Relaxed structures: I4/mmm Ba2ZrS4(001) on Pnma YAlO3(100)

3 cells of Ba2ZrS4(001) on 2 of YAlO3(100), with [010] along [001]; the film is strained by +4.2% and −1.1% in the plane and −0.6% along its normal. The learned potential PET-MAD placed the film on the substrate, for up to three pairs of terminations. DFT then relaxed up to 6 Å on each side of the interface, with the rest of the substrate held and the rest of the film rigid, and the same atoms of each slab alone.

The interface (28 Al, 18 Ba, 84 O, 36 S, 28 Y and 9 Zr atoms), relaxed in r2SCAN+rVV10:
203
Lattice="5.168 0 0 0 14.7174 0 0 0 53.76" pbc="T T F"
O 3.519 0.122 6.641
O 3.518 3.56 6.64
O 3.519 7.481 6.641
O 3.518 10.919 6.64
Y 2.726 5.521 7.294
Y 2.726 12.88 7.294
O 0.43 1.84 7.362
O 0.43 9.199 7.362
Al 5.046 0.093 7.643
Al 5.045 3.587 7.642
O 4.953 5.519 7.567
Al 5.046 7.452 7.643
Al 5.045 10.945 7.642
O 4.953 12.878 7.567
Y 2.62 1.843 7.721
Y 2.62 9.201 7.721
O 1.501 3.975 8.599
O 1.502 7.061 8.6
O 1.501 11.334 8.599
O 1.502 14.42 8.6
O 4.131 0.306 9.199
O 4.129 3.371 9.197
O 4.131 7.665 9.199
O 4.129 10.73 9.197
Y 0.118 5.519 9.909
Y 0.118 12.878 9.909
O 2.152 1.839 10.088
O 2.152 9.198 10.088
Al 2.581 0.017 10.198
Al 2.581 3.662 10.199
Al 2.581 7.375 10.198
Al 2.581 11.021 10.199
O 3.006 5.519 10.283
O 3.006 12.877 10.283
Y 5.117 1.84 10.527
Y 5.117 9.199 10.527
O 1.078 4.005 11.322
O 1.078 7.032 11.322
O 1.078 11.364 11.322
O 1.078 14.391 11.322
O 3.65 0.322 11.781
O 3.65 3.357 11.781
O 3.65 7.681 11.781
O 3.65 10.716 11.781
Y 2.523 5.519 12.603
Y 2.523 12.878 12.603
O 0.429 1.84 12.768
O 0.429 9.198 12.768
Al 0 0 12.879
Al 0 3.679 12.879
Al 0 7.359 12.879
Al 0 11.038 12.879
O 4.739 5.519 12.991
O 4.739 12.878 12.991
Y 2.645 1.84 13.156
Y 2.645 9.198 13.156
O 1.518 4.001 13.977
O 1.518 7.037 13.977
O 1.518 11.36 13.977
O 1.518 14.395 13.977
O 4.102 0.322 14.435
O 4.102 3.357 14.435
O 4.102 7.681 14.435
O 4.102 10.716 14.435
Y 0.061 5.519 15.257
Y 0.061 12.878 15.257
O 2.155 1.84 15.422
O 2.155 9.198 15.422
Al 2.584 0 15.533
Al 2.584 3.679 15.533
Al 2.584 7.359 15.533
Al 2.584 11.038 15.533
O 3.013 5.519 15.645
O 3.013 12.878 15.645
Y 5.107 1.84 15.81
Y 5.107 9.198 15.81
O 1.066 4.001 16.631
O 1.066 7.037 16.631
O 1.066 11.36 16.631
O 1.066 14.395 16.631
O 3.65 0.322 17.09
O 3.65 3.357 17.09
O 3.65 7.681 17.09
O 3.65 10.716 17.09
Y 2.523 5.519 17.911
Y 2.523 12.878 17.911
O 0.429 1.84 18.076
O 0.429 9.198 18.076
Al 0 0 18.187
Al 0 3.679 18.187
Al 0 7.359 18.187
Al 0 11.038 18.187
O 4.739 5.519 18.299
O 4.739 12.878 18.299
Y 2.645 1.84 18.464
Y 2.645 9.198 18.464
O 1.524 3.998 19.265
O 1.524 7.04 19.265
O 1.539 11.357 19.27
O 1.539 14.398 19.27
O 4.104 0.315 19.78
O 4.104 3.368 19.754
O 4.104 7.67 19.754
O 4.104 10.723 19.781
Y 0.046 5.519 20.499
Y 0.058 12.878 20.556
O 2.179 1.857 20.753
Al 2.578 3.688 20.84
Al 2.578 7.35 20.84
O 2.179 9.182 20.753
O 3.013 5.519 20.935
Al 2.593 11.052 20.893
Al 2.593 14.704 20.893
Y 5.097 1.851 21.136
Y 5.097 9.187 21.136
O 3.014 12.878 21.06
O 1.027 11.287 21.83
O 1.028 14.469 21.83
O 1.021 4.021 21.862
O 1.021 7.017 21.862
O 3.619 3.41 22.487
O 3.62 7.629 22.487
O 3.625 0.344 22.559
O 3.626 10.694 22.56
Y 2.527 5.519 23.216
O 0.307 1.892 23.412
Al 0.068 3.773 23.413
Al 0.068 7.265 23.412
O 0.307 9.146 23.412
Al 0.116 11.093 23.353
Al 0.115 14.663 23.353
Y 2.606 12.878 23.521
O 4.822 12.878 23.508
O 4.654 5.519 23.772
Y 2.521 1.95 23.906
Y 2.521 9.088 23.906
O 1.524 3.955 24.463
O 1.524 7.083 24.463
O 1.526 11.119 24.491
O 1.526 14.637 24.491
S 3.725 2.598 26.303
S 3.726 8.441 26.303
Ba 0.792 5.52 26.469
S 3.614 12.88 26.458
Ba 0.959 0.449 26.929
Ba 0.958 10.592 26.928
S 3.478 5.52 28.604
S 0.978 3.099 28.907
Zr 3.575 3.053 28.904
S 0.978 7.94 28.907
Zr 3.574 7.987 28.904
Zr 3.56 12.878 28.957
S 3.515 0.611 29.076
S 3.515 10.429 29.075
S 0.97 12.879 29.068
Ba 0.984 0.614 31.133
Ba 0.984 5.52 31.133
Ba 0.984 10.426 31.133
S 3.568 3.068 31.49
S 3.568 7.974 31.49
S 3.568 12.88 31.49
S 0.984 0.615 34.197
S 0.984 5.52 34.197
S 0.984 10.426 34.197
Ba 3.568 3.067 34.554
Ba 3.568 7.972 34.554
Ba 3.568 12.878 34.554
Zr 0.984 0.615 36.761
S 3.568 0.614 36.763
S 0.984 3.067 36.761
Zr 0.984 5.521 36.761
S 3.568 5.519 36.763
S 0.984 7.973 36.761
Zr 0.984 10.426 36.761
S 3.568 10.425 36.763
S 0.984 12.879 36.761
Ba 3.568 3.067 38.97
Ba 3.568 7.973 38.97
Ba 3.568 12.879 38.97
S 0.984 0.615 39.327
S 0.984 5.521 39.327
S 0.984 10.427 39.327
S 3.568 3.067 42.033
S 3.568 7.973 42.033
S 3.568 12.879 42.033
Ba 0.984 0.614 42.391
Ba 0.984 5.519 42.391
Ba 0.984 10.425 42.391
S 3.57 0.613 44.583
S 0.985 3.066 44.61
Zr 3.578 3.066 44.636
S 3.57 5.519 44.583
S 0.985 7.972 44.61
Zr 3.578 7.972 44.636
S 3.57 10.425 44.583
S 0.985 12.878 44.61
Zr 3.578 12.878 44.636
Ba 0.994 0.614 46.703
Ba 0.994 5.52 46.703
Ba 0.994 10.426 46.703
S 3.559 3.062 47.156
S 3.559 7.968 47.156
S 3.559 12.873 47.156

The strained slab of I4/mmm Ba2ZrS4(001) alone (18 Ba, 36 S and 9 Zr atoms), relaxed in r2SCAN+rVV10:
63
Lattice="5.168 0 0 0 14.7174 0 0 0 34.56" pbc="T T F"
S 3.526 3.071 6.888
S 3.511 7.96 6.887
S 3.52 12.874 6.887
Ba 1.006 0.616 7.337
Ba 1.013 5.522 7.338
Ba 1.03 10.433 7.338
S 0.976 3.066 9.433
Zr 3.557 3.065 9.408
S 0.976 7.976 9.431
Zr 3.569 7.969 9.406
S 0.977 12.88 9.431
Zr 3.563 12.877 9.409
S 3.585 0.613 9.451
S 3.578 5.518 9.464
S 3.581 10.425 9.454
Ba 0.969 0.616 11.651
Ba 0.969 5.521 11.651
Ba 0.969 10.427 11.651
S 3.553 3.07 12.008
S 3.553 7.975 12.008
S 3.553 12.881 12.008
S 0.97 0.616 14.714
S 0.97 5.522 14.714
S 0.97 10.428 14.714
Ba 3.554 3.068 15.072
Ba 3.554 7.974 15.072
Ba 3.554 12.88 15.072
Zr 0.97 0.616 17.279
S 3.554 0.615 17.28
S 0.97 3.069 17.279
Zr 0.97 5.522 17.279
S 3.554 5.521 17.28
S 0.97 7.975 17.279
Zr 0.97 10.428 17.279
S 3.554 10.427 17.28
S 0.97 12.881 17.279
Ba 3.553 3.069 19.487
Ba 3.553 7.974 19.487
Ba 3.553 12.88 19.487
S 0.969 0.617 19.844
S 0.969 5.522 19.844
S 0.969 10.428 19.844
S 3.554 3.069 22.551
S 3.554 7.975 22.551
S 3.554 12.881 22.551
Ba 0.97 0.615 22.908
Ba 0.97 5.521 22.908
Ba 0.97 10.427 22.908
S 3.556 0.615 25.101
S 0.971 3.068 25.127
S 3.556 5.521 25.101
S 0.971 7.974 25.127
S 3.556 10.426 25.101
S 0.971 12.88 25.127
Zr 3.564 3.068 25.153
Zr 3.564 7.974 25.153
Zr 3.564 12.879 25.153
Ba 0.979 0.616 27.221
Ba 0.979 5.522 27.221
Ba 0.979 10.428 27.221
S 3.545 3.063 27.673
S 3.545 7.969 27.673
S 3.545 12.875 27.673
